Relaxed surfaces of Se4TlZr2 (Cmcm)

Miller indices refer to the conventional cell with roughly a = 3.9 Å, b = 12.9 Å, c = 13.6 Å. A slab's termination, or an adsorbate's site, needn't be the most stable one. Unless it was free, the lattice is the bulk crystal's, which may come from another functional.

A (112) slab (32 Se, 8 Tl and 16 Zr atoms), relaxed in r2SCAN+rVV10 with the first 20 atoms held:
56
Lattice="6.8146 0 0 2.2419 15.5405 0 0 0 28.1813" pbc="T T F"
Se 5.244 14.158 12.185
Se 2.33 11.939 12.297
Se 4.573 2.357 12.45
Se 5.694 10.127 12.45
Se 2.243 8.315 12.603
Se 6.143 6.096 12.715
Zr 2.348 0.938 13.238
Tl 3.316 5.521 13.761
Se 1.122 3.198 14.062
Zr 6.797 8.229 14.111
Zr 3.469 10.221 14.07
Se 2.33 15.252 14.119
Tl 6.95 12.929 14.42
Zr 5.676 1.971 14.943
Se 4.123 12.353 15.466
Se 8.023 10.134 15.578
Se 3.452 0.552 15.731
Se 4.573 8.322 15.731
Se 1.122 6.511 15.884
Se 5.022 4.292 15.996
Tl 0.901 1.327 7.591
Se 2.508 4.016 7.592
Se 4.396 0.917 8.403
Se 3.495 13.602 8.842
Zr 1.079 5.559 8.974
Se 7.285 8.079 9.096
Se 5.708 4.337 9.152
Se 3.274 10.049 9.206
Se 6.82 12.135 9.396
Zr 5.693 14.45 9.66
Zr 3.665 2.981 9.957
Tl 4.513 7.342 10.214
Se 1.328 1.57 10.718
Zr 4.429 11.676 10.714
Zr 7.93 10.014 10.784
Tl 8.546 14.742 11.04
Se 2.299 4.996 11.098
Zr 6.719 3.77 11.625
Zr 3.547 14.68 16.556
Tl 1.72 3.707 17.142
Se 7.967 13.453 17.083
Zr 2.336 8.435 17.397
Se 6.696 1.339 17.464
Zr 5.837 6.774 17.467
Tl 5.753 11.107 17.967
Zr 6.602 15.468 18.225
Zr 4.573 4 18.521
Se 3.447 6.314 18.785
Se 6.992 8.4 18.975
Se 4.558 14.112 19.029
Se 2.981 10.371 19.085
Zr 2.372 12.891 19.207
Se 6.771 4.848 19.339
Se 3.628 1.992 19.778
Tl 0.309 1.582 20.591
Se 7.758 14.434 20.59

A (112) slab (48 Se, 12 Tl and 24 Zr atoms), relaxed in r2SCAN+rVV10 with the first 20 atoms held:
84
Lattice="6.8146 0 0 2.2419 15.5405 0 0 0 34.7434" pbc="T T F"
Se 4.123 12.353 15.466
Se 8.023 10.134 15.578
Se 3.452 0.552 15.731
Se 4.573 8.322 15.731
Se 1.122 6.511 15.884
Se 5.022 4.292 15.996
Zr 3.469 14.674 16.519
Tl 2.195 3.716 17.042
Se 6.816 1.393 17.343
Zr 5.676 6.424 17.392
Zr 2.348 8.416 17.351
Se 8.023 13.447 17.4
Tl 5.829 11.124 17.701
Zr 4.555 0.166 18.224
Se 3.002 10.549 18.747
Se 6.902 8.33 18.859
Se 3.452 6.518 19.012
Se 4.573 14.288 19.012
Se 6.816 4.706 19.165
Se 3.901 2.487 19.277
Tl 0.744 1.788 7.67
Se 2.625 4.34 7.749
Se 4.347 0.976 8.402
Se 3.361 13.66 8.886
Se 5.908 4.27 9.145
Se 7.133 8.189 9.09
Se 3.194 10.159 9.221
Zr 1.167 5.725 9.263
Se 6.694 12.369 9.468
Zr 5.379 14.741 9.818
Zr 3.773 3.066 9.949
Tl 4.327 7.344 9.856
Se 1.48 1.497 10.74
Zr 7.799 10.184 10.737
Zr 4.387 11.743 10.768
Tl 8.386 14.803 11.003
Se 2.38 4.913 11.33
Zr 6.753 3.793 11.704
Se 2.243 11.978 12.34
Se 5.199 14.101 12.324
Se 4.596 2.288 12.427
Se 5.672 10.113 12.43
Se 6.051 6.215 12.485
Se 2.224 8.389 12.49
Zr 2.292 0.93 13.389
Tl 3.452 5.789 13.961
Zr 6.821 8.264 14.05
Zr 3.474 10.218 14.027
Se 1.144 3.216 14.102
Se 2.272 15.24 14.101
Tl 6.986 12.9 14.509
Zr 5.735 1.991 14.914
Zr 2.29 12.85 19.829
Tl 1.038 1.941 20.234
Se 6.88 11.625 20.642
Se 7.995 15.141 20.643
Zr 4.55 4.623 20.717
Zr 1.204 6.577 20.693
Tl 4.572 9.052 20.782
Zr 5.733 13.911 21.355
Se 2.352 4.727 22.313
Se 5.8 6.452 22.254
Se 1.974 8.626 22.259
Se 3.428 12.553 22.316
Se 2.826 0.739 22.42
Se 5.782 2.863 22.403
Zr 8.086 11.048 23.039
Se 5.644 9.927 23.413
Tl 6.453 0.037 23.741
Zr 3.637 3.098 23.976
Zr 7.04 4.656 24.006
Se 6.545 13.343 24.004
Zr 4.251 11.775 24.794
Zr 2.645 0.099 24.926
Tl 3.697 7.497 24.888
Se 1.33 2.471 25.276
Se 4.83 4.682 25.522
Zr 6.858 9.115 25.481
Se 2.116 10.57 25.598
Se 7.706 6.651 25.653
Se 4.663 1.181 25.858
Se 3.678 13.864 26.342
Se 5.399 10.501 26.994
Tl 7.28 13.053 27.073

A (001) slab (8 Se, 2 Tl and 4 Zr atoms), relaxed in r2SCAN+rVV10 with the first 5 atoms held:
14
Lattice="3.9087 0 0 1.9544 6.5284 0 0 0 26.7265" pbc="T T F"
Se 0 0 10.904
Zr 3.909 4.791 11.767
Se 1.954 3.017 12.418
Tl 3.909 1.312 14.308
Se 3.909 5.474 14.308
Tl 1.954 5.149 7.141
Se 1.954 0.847 7.578
Se 3.909 3.535 9.36
Zr 1.954 1.7 9.899
Se 1.954 3.149 16.023
Zr 3.909 4.87 16.899
Se 3.909 0.088 17.71
Zr 1.954 1.936 18.224
Se 3.909 3.46 19.288

A (131) slab (32 Se, 8 Tl and 16 Zr atoms), relaxed in r2SCAN+rVV10 with the first 17 atoms held:
56
Lattice="8.7747 0 0 2.6117 13.924 0 0 0 26.0524" pbc="T T F"
Se 8.776 10.739 11.134
Zr 6.149 11.319 11.532
Se 3.551 12.102 11.999
Zr 9.728 12.885 12.466
Se 7.102 13.465 12.865
Se 6.164 6.434 13.188
Zr 3.538 5.741 13.314
Tl 8.738 8.348 13.275
Se 7.624 1.351 13.443
Se 0.94 4.836 13.421
Se 3.03 8.322 13.399
Zr 7.116 3.931 13.528
Tl 1.915 1.324 13.567
Se 4.49 3.239 13.654
Se 6.164 10.131 13.978
Zr 3.538 10.712 14.376
Se 9.714 11.495 14.843
Se 2.487 7.537 7.072
Se 4.136 3.04 7.337
Tl 5.219 9.596 7.441
Se 8.328 9.666 7.523
Tl 7.048 2.746 7.638
Se 6.227 6.302 7.685
Se 0.934 4.591 7.998
Zr 8.769 7.103 7.963
Se 2.512 11.77 7.959
Zr 3.629 5.377 8.067
Zr 8.739 11.865 8.867
Se 6.194 12.697 9.091
Zr 3.604 13.298 9.742
Se 7.125 0.157 10.029
Tl 2.56 9.077 10.035
Tl 4.424 1.904 10.257
Se 1.413 1.904 10.424
Zr 6.094 6.382 10.404
Se 8.774 7.067 10.524
Se 5.57 8.969 10.46
Zr 0.851 4.45 10.645
Se 7.034 3.843 10.728
Se 3.554 5.356 10.66
Zr 7.155 12.267 15.435
Se 4.475 12.91 15.658
Zr 0.956 5.099 15.987
Se 3.565 5.823 16.046
Zr 4.52 3.312 16.168
Tl 6.217 7.64 16.178
Se 7.089 4.175 16.293
Se 4.947 0.734 16.529
Tl 8.018 0.944 16.611
Se 9.2 7.609 16.739
Se 3.469 9.257 16.688
Se 1.962 2.893 16.9
Zr 9.672 10.237 17.103
Zr 4.471 11.333 17.654
Se 7.071 10.797 17.756
Se 10.933 11.901 18.703

A (130) slab (32 Se, 8 Tl and 16 Zr atoms), relaxed in r2SCAN+rVV10 with the first 28 atoms held:
56
Lattice="8.7747 0 0 0 13.6169 0 0 0 25.4772" pbc="T T F"
Tl 6.127 10.213 10.408
Se 0.418 10.213 10.535
Se 3.552 8.322 10.723
Se 3.552 12.103 10.723
Zr 0.926 7.671 10.991
Zr 0.926 12.754 10.991
Se 7.102 0 11.285
Se 7.102 6.808 11.285
Zr 4.504 0.863 11.578
Zr 4.504 5.946 11.578
Se 1.878 1.514 11.846
Se 1.878 5.295 11.846
Se 5.012 3.404 12.034
Tl 8.078 3.404 12.161
Tl 3.515 10.213 13.316
Se 6.581 10.213 13.443
Se 0.94 8.322 13.631
Se 0.94 12.103 13.631
Zr 7.089 7.671 13.899
Zr 7.089 12.754 13.899
Se 4.491 0 14.193
Se 4.491 6.808 14.193
Zr 1.893 0.863 14.486
Zr 1.893 5.946 14.486
Se 8.041 1.514 14.754
Se 8.041 5.295 14.754
Se 2.401 3.404 14.942
Tl 5.467 3.404 15.069
Se 6.1 7.977 7.475
Se 3.145 10.213 7.457
Tl 8.764 10.213 7.486
Se 6.1 12.449 7.475
Se 0.976 6.866 8.329
Zr 3.543 7.728 8.269
Zr 3.543 12.698 8.269
Se 0.976 13.559 8.329
Se 7.623 3.404 8.662
Zr 7.126 0.781 8.828
Zr 7.126 6.027 8.828
Se 4.492 1.521 8.947
Se 4.492 5.287 8.947
Tl 1.905 3.404 9.116
Tl 0.914 10.213 16.361
Se 7.101 8.33 16.53
Se 7.101 12.096 16.53
Zr 4.467 7.59 16.65
Zr 4.467 12.835 16.65
Se 3.97 10.213 16.815
Se 1.843 0.058 17.148
Se 1.843 6.751 17.148
Zr 8.05 0.919 17.208
Zr 8.05 5.889 17.208
Se 5.494 1.168 18.002
Tl 2.829 3.404 17.991
Se 8.449 3.404 18.021
Se 5.494 5.64 18.002

A (150) slab (40 Se, 10 Tl and 20 Zr atoms), relaxed in r2SCAN+rVV10 with the first 30 atoms held:
70
Lattice="11.7519 0 0 0 13.6169 0 0 0 28.0382" pbc="T T F"
Tl 0.024 10.213 11.843
Tl 4.732 3.404 11.853
Se 7.304 1.514 12.185
Se 7.304 5.295 12.185
Zr 9.915 0.863 12.575
Zr 9.915 5.946 12.575
Se 2.964 10.213 12.724
Se 0.753 0 12.933
Se 0.753 6.808 12.933
Se 10.294 3.404 13.143
Zr 3.343 7.671 13.292
Zr 3.343 12.754 13.292
Se 5.954 8.322 13.682
Se 5.954 12.103 13.682
Tl 1.482 3.404 14.024
Tl 8.526 10.213 14.014
Se 4.054 1.514 14.356
Se 4.054 5.295 14.356
Zr 6.665 0.863 14.746
Zr 6.665 5.946 14.746
Se 11.465 10.213 14.896
Se 9.255 0 15.105
Se 9.255 6.808 15.105
Se 7.044 3.404 15.314
Zr 0.093 7.671 15.463
Zr 0.093 12.754 15.463
Se 2.704 8.322 15.853
Se 2.704 12.103 15.853
Tl 9.983 3.404 16.195
Tl 5.276 10.213 16.185
Tl 6.827 10.645 7.563
Se 9.722 10.125 8.189
Se 7.468 13.36 8.669
Se 0.746 12.512 8.914
Se 1.312 8.135 9.138
Zr 9.85 12.613 9.363
Zr 10.581 8.168 9.619
Tl 3.249 10.632 9.595
Se 10.516 5.551 9.909
Se 10.462 1.509 10.027
Se 1.861 3.379 10.45
Zr 1.262 0.82 10.549
Se 6.186 10.144 10.451
Zr 1.412 5.957 10.606
Se 3.978 0.016 10.75
Se 4.031 6.648 10.796
Zr 6.482 12.77 11.119
Zr 6.355 7.637 11.334
Se 9.028 8.356 11.693
Se 9.142 12.023 11.729
Se 0.98 1.547 16.345
Se 0.866 5.214 16.309
Zr 3.653 0.829 16.704
Zr 3.525 5.962 16.919
Se 5.977 13.457 17.243
Se 6.029 6.824 17.288
Zr 8.596 12.765 17.432
Zr 8.745 7.629 17.489
Se 3.822 3.336 17.587
Se 8.147 10.187 17.588
Se 11.297 8.318 18.011
Se 11.244 12.359 18.129
Zr 11.179 1.36 18.419
Tl 6.759 3.824 18.443
Zr 0.157 5.805 18.675
Se 8.696 1.327 18.9
Se 9.261 5.704 19.124
Se 2.54 6.552 19.369
Se 0.286 3.317 19.85
Tl 3.18 3.836 20.475

A (013) slab (40 Se, 10 Tl and 20 Zr atoms), relaxed in r2SCAN+rVV10 with the first 24 atoms held:
70
Lattice="3.9087 0 0 0 41.4695 0 0 0 25.091" pbc="T T F"
Zr 1.954 35.074 10.647
Se 0 12.917 10.841
Tl 0 7.74 11.043
Se 0 28.718 11.128
Zr 1.954 21.073 11.16
Se 1.954 9.975 11.82
Zr 0 17.621 11.787
Tl 1.954 30.953 11.904
Se 1.954 25.776 12.106
Zr 0 3.619 12.301
Se 1.954 5.509 12.269
Se 1.954 1.695 12.546
Se 0 22.43 12.546
Se 1.954 39.351 12.822
Zr 0 41.241 12.79
Se 1.954 19.083 12.985
Tl 1.954 13.907 13.187
Zr 0 27.239 13.304
Se 1.954 34.885 13.271
Zr 1.954 23.787 13.931
Se 0 16.141 13.963
Tl 0 37.119 14.048
Se 0 31.943 14.25
Zr 1.954 9.785 14.444
Tl 1.954 20.291 7.519
Se 1.954 38.753 7.469
Se 1.954 13.661 7.757
Tl 1.954 0.306 7.902
Se 1.954 27.417 7.893
Se 1.954 34.65 7.914
Se 1.954 30.953 8.195
Se 0 6.176 8.412
Se 0 10.165 8.393
Zr 0 32.872 8.365
Zr 0 29.033 8.626
Se 1.954 22.638 9.127
Zr 0 14.787 9.225
Zr 1.954 11.406 9.525
Tl 0 25.014 9.517
Zr 1.954 4.83 9.601
Se 0 2.964 9.67
Se 0 19.54 9.886
Zr 1.954 38.736 9.862
Se 0 40.687 10.116
Se 1.954 16.254 10.428
Se 0 36.944 10.532
Se 0 33.161 10.857
Se 0 11.699 14.234
Se 0 7.916 14.559
Se 1.954 28.606 14.663
Se 0 4.173 14.975
Zr 1.954 6.124 15.229
Se 0 25.319 15.205
Se 0 0.426 15.421
Zr 1.954 40.03 15.491
Tl 0 19.846 15.574
Zr 1.954 33.454 15.566
Zr 0 30.072 15.866
Se 1.954 22.222 15.964
Zr 0 15.827 16.465
Zr 0 11.987 16.726
Se 0 34.695 16.698
Se 0 38.683 16.68
Se 1.954 13.907 16.896
Tl 1.954 3.084 17.189
Se 1.954 10.209 17.177
Se 1.954 17.443 17.198
Se 1.954 31.199 17.334
Se 1.954 6.107 17.622
Tl 1.954 24.569 17.572

A (110) slab (24 Se, 6 Tl and 12 Zr atoms), relaxed in r2SCAN+rVV10 with the first 14 atoms held:
42
Lattice="6.8146 0 0 0 13.6169 0 0 0 25.6289" pbc="T T F"
Se 6.143 10.213 11.245
Zr 6.797 7.671 11.44
Zr 6.797 12.754 11.44
Se 1.209 1.514 11.807
Se 1.209 5.295 11.807
Tl 3.316 10.213 12.438
Se 4.573 0 12.814
Se 4.573 6.808 12.814
Tl 5.829 3.404 13.191
Se 1.122 8.322 13.822
Se 1.122 12.103 13.822
Zr 2.348 0.863 14.189
Zr 2.348 5.946 14.189
Se 3.002 3.404 14.384
Se 0.993 10.213 7.067
Se 2.419 1.065 7.881
Se 2.419 5.743 7.881
Zr 1.064 7.837 8.231
Zr 1.064 12.588 8.231
Tl 4.707 10.213 8.514
Se 5.644 6.938 9.047
Se 5.644 13.487 9.047
Tl 0.497 3.404 9.133
Se 2.36 8.414 10.311
Se 2.36 12.011 10.311
Zr 3.484 0.864 10.426
Se 4.151 3.404 10.377
Zr 3.484 5.945 10.426
Zr 5.661 7.672 15.203
Zr 5.661 12.753 15.203
Se 6.786 1.606 15.318
Se 6.786 5.203 15.318
Se 4.995 10.213 15.252
Tl 1.834 10.213 16.496
Se 3.501 0.13 16.582
Se 3.501 6.679 16.582
Tl 4.439 3.404 17.115
Zr 1.267 1.029 17.397
Zr 1.267 5.78 17.397
Se 6.726 7.874 17.748
Se 6.726 12.552 17.748
Se 1.338 3.404 18.562

A (021) slab (16 Se, 4 Tl and 8 Zr atoms), relaxed in r2SCAN+rVV10 with the first 10 atoms held:
28
Lattice="3.9087 0 0 1.9544 15.101 0 0 0 26.6311" pbc="T T F"
Se 1.954 14.398 11.253
Se 1.954 9.115 11.61
Zr 1.954 11.811 11.736
Zr 3.909 4.351 11.925
Se 1.954 5.705 13.244
Tl 1.954 0.32 13.387
Se 3.909 11.784 13.676
Tl 3.909 8.147 13.965
Se 3.909 2.761 14.107
Zr 1.954 4.116 15.426
Tl 1.954 5.884 7.848
Tl 1.954 13.244 7.837
Se 1.954 8.916 7.884
Se 1.954 0.698 7.989
Zr 3.909 1.319 9.734
Zr 3.909 8.907 9.675
Se 3.909 11.642 9.822
Se 3.909 6.264 10.068
Se 1.954 2.856 10.784
Se 1.954 14.579 15.516
Zr 1.954 11.894 15.726
Se 1.954 9.289 16.163
Se 3.909 5.747 16.478
Zr 3.909 14.789 17.156
Se 1.954 2.247 17.308
Se 3.909 12.165 17.634
Zr 1.954 7.327 17.737
Se 3.909 7.872 19.334

A (011) slab (24 Se, 6 Tl and 12 Zr atoms), relaxed in r2SCAN+rVV10 with the first 19 atoms held:
42
Lattice="3.9087 0 0 0 18.8653 0 0 0 29.4937" pbc="T T F"
Se 1.954 7.303 12.212
Tl 0 0.757 12.492
Se 1.954 17.078 12.569
Se 0 10.368 12.678
Zr 1.954 4.702 12.933
Zr 0 8.061 13.944
Se 1.954 2.395 14.199
Se 0 14.55 14.308
Tl 1.954 12.006 14.385
Se 0 5.46 14.665
Zr 1.954 16.248 15.138
Se 1.954 8.641 15.795
Se 0 18.073 15.795
Zr 1.954 1.033 16.451
Se 0 11.821 16.924
Tl 1.954 5.276 17.204
Se 0 2.731 17.282
Se 1.954 14.886 17.39
Zr 0 9.22 17.646
Se 0 2.426 7.437
Se 1.954 5.713 8.05
Zr 0 0.13 8.728
Zr 1.954 3.526 9.095
Se 1.954 10.59 9.207
Se 0 16.475 9.243
Tl 0 7.617 9.444
Se 1.954 0.877 10.174
Zr 0 11.724 10.551
Se 0 3.996 11.097
Se 1.954 13.548 11.215
Zr 0 15.427 11.65
Zr 1.954 12.588 18.713
Se 0 6.874 19.027
Se 1.954 0.001 19.084
Se 1.954 9.934 19.406
Tl 0 16.041 19.425
Zr 0 1.77 19.589
Se 0 13.098 20.407
Se 1.954 3.381 20.635
Zr 0 5.274 20.985
Tl 0 8.86 21.776
Se 1.954 6.39 22.449

A (150) slab (40 Se, 10 Tl and 20 Zr atoms), relaxed in r2SCAN+rVV10 with the first 26 atoms held:
70
Lattice="11.7519 0 0 0 13.6169 0 0 0 26.275" pbc="T T F"
Se 2.052 1.514 11.303
Se 2.052 5.295 11.303
Zr 4.663 0.863 11.693
Zr 4.663 5.946 11.693
Se 9.464 10.213 11.843
Se 7.253 0 12.052
Se 7.253 6.808 12.052
Se 5.043 3.404 12.261
Zr 9.843 7.671 12.41
Zr 9.843 12.754 12.41
Se 0.702 8.322 12.8
Se 0.702 12.103 12.8
Tl 7.982 3.404 13.143
Tl 3.274 10.213 13.132
Se 10.554 1.514 13.475
Se 10.554 5.295 13.475
Zr 1.413 0.863 13.865
Zr 1.413 5.946 13.865
Se 6.214 10.213 14.014
Se 4.003 0 14.223
Se 4.003 6.808 14.223
Se 1.792 3.404 14.432
Zr 6.593 7.671 14.582
Zr 6.593 12.754 14.582
Se 9.204 8.322 14.972
Se 9.204 12.103 14.972
Se 4.394 10.098 7.346
Se 2.234 13.438 7.83
Se 7.253 12.477 8.087
Se 7.832 8.126 8.229
Zr 4.568 12.527 8.457
Tl 2.688 2.927 8.644
Tl 9.842 10.614 8.601
Zr 5.35 8.254 8.765
Se 5.258 5.598 9.023
Se 5.269 1.459 9.121
Se 0.985 10.148 9.528
Se 8.349 3.382 9.56
Zr 7.858 0.786 9.688
Zr 7.935 5.974 9.725
Se 10.503 0.007 9.862
Se 10.549 6.664 9.912
Zr 1.245 12.699 10.206
Zr 1.124 7.703 10.434
Tl 11.185 3.471 10.822
Se 3.795 8.362 10.846
Tl 6.725 10.209 10.923
Se 3.908 12.016 10.855
Se 7.461 1.554 15.429
Tl 4.531 3.4 15.352
Se 7.348 5.208 15.42
Tl 0.072 10.279 15.453
Zr 10.132 0.894 15.841
Zr 10.011 5.891 16.069
Se 0.753 6.815 16.413
Se 0.708 13.472 16.363
Zr 3.398 7.594 16.587
Zr 3.321 12.782 16.55
Se 10.272 3.34 16.747
Se 2.907 10.19 16.715
Se 5.987 8.268 17.154
Se 5.998 12.406 17.252
Zr 5.906 1.446 17.51
Tl 8.568 9.736 17.631
Tl 1.415 3.805 17.674
Zr 6.689 5.719 17.818
Se 3.424 1.317 18.046
Se 4.003 5.668 18.188
Se 9.022 6.63 18.445
Se 6.862 3.289 18.929

A (154) slab (48 Se, 12 Tl and 24 Zr atoms), relaxed in r2SCAN+rVV10 with the first 36 atoms held:
84
Lattice="11.7519 0 0 1.2486 16.1511 0 0 0 25.984" pbc="T T F"
Se 5.461 9.89 10.985
Se 11.701 12.137 10.978
Zr 9.09 12.895 11
Se 11.752 5.74 11.161
Se 6.5 13.816 11.161
Se 6.291 1.59 11.338
Zr 3.91 14.736 11.323
Se 1.299 15.495 11.344
Se 3.301 3.699 11.547
Zr 2.59 6.275 11.928
Tl 9.23 1.116 12.081
Tl 11.023 9.197 12.072
Zr 5.912 4.038 12.226
Se 5.201 6.614 12.606
Se 2.211 8.723 12.816
Se 8.451 10.969 12.809
Zr 5.84 11.728 12.83
Se 8.502 4.573 12.992
Se 3.25 12.648 12.992
Se 3.041 0.422 13.168
Zr 12.412 13.568 13.154
Se 9.801 14.327 13.175
Se 11.803 2.531 13.377
Zr 11.092 5.107 13.758
Tl 7.773 8.029 13.903
Tl 7.229 16.099 13.912
Zr 2.662 2.87 14.056
Se 1.951 5.446 14.437
Se 10.712 7.555 14.646
Se 5.201 9.802 14.64
Zr 2.59 10.56 14.661
Se 5.252 3.405 14.823
Se 11.752 11.48 14.823
Zr 9.162 12.401 14.984
Se 6.551 13.159 15.006
Se 12.791 15.406 14.999
Se 12.142 15.543 7.103
Se 6.498 0.633 7.215
Se 1.325 4.364 7.491
Se 9.754 6.286 7.8
Zr 8.915 0.703 8.06
Tl 4.142 3.223 8.27
Se 12.047 9.045 8.599
Tl 5.815 11.739 8.562
Zr 9.586 8.72 8.729
Zr 0.668 6.37 8.757
Se 8.813 11.218 8.869
Se 3.024 13.297 9.114
Se 3.357 0.285 9.331
Se 9.556 2.836 9.314
Zr 12.395 14.142 9.321
Se 3.255 7.074 9.36
Zr 7.115 15.924 9.622
Se 6.575 4.917 9.653
Se 9.803 15.141 9.84
Tl 0.861 2.373 9.85
Tl 2.566 10.373 10.229
Zr 9.225 5.285 10.265
Zr 5.635 7.32 10.273
Se 8.356 7.809 10.8
Se 8.623 1.413 15.058
Zr 7.711 3.898 15.64
Zr 11.311 1.639 15.885
Tl 4.055 15.032 15.979
Se 10.511 4.184 16.318
Tl 4.038 6.694 16.376
Zr 11.091 9.38 16.447
Se 7.264 6.39 16.49
Zr 5.967 11.255 16.498
Se 2.059 1.982 16.631
Se 1.898 8.973 16.629
Se 8.475 10.359 16.7
Zr 9.77 6.56 16.867
Se 9.471 14.138 16.934
Se 3.622 12.006 16.997
Zr 4.754 2.685 17.255
Zr 7.974 0.579 17.378
Se 5.335 0.163 17.629
Tl 12.355 14.11 17.735
Se 7.291 3.07 18.122
Se 10.385 0.912 18.316
Se 3.936 4.606 18.668
Se 10.759 8.004 18.662
Tl 1.109 4.058 18.873
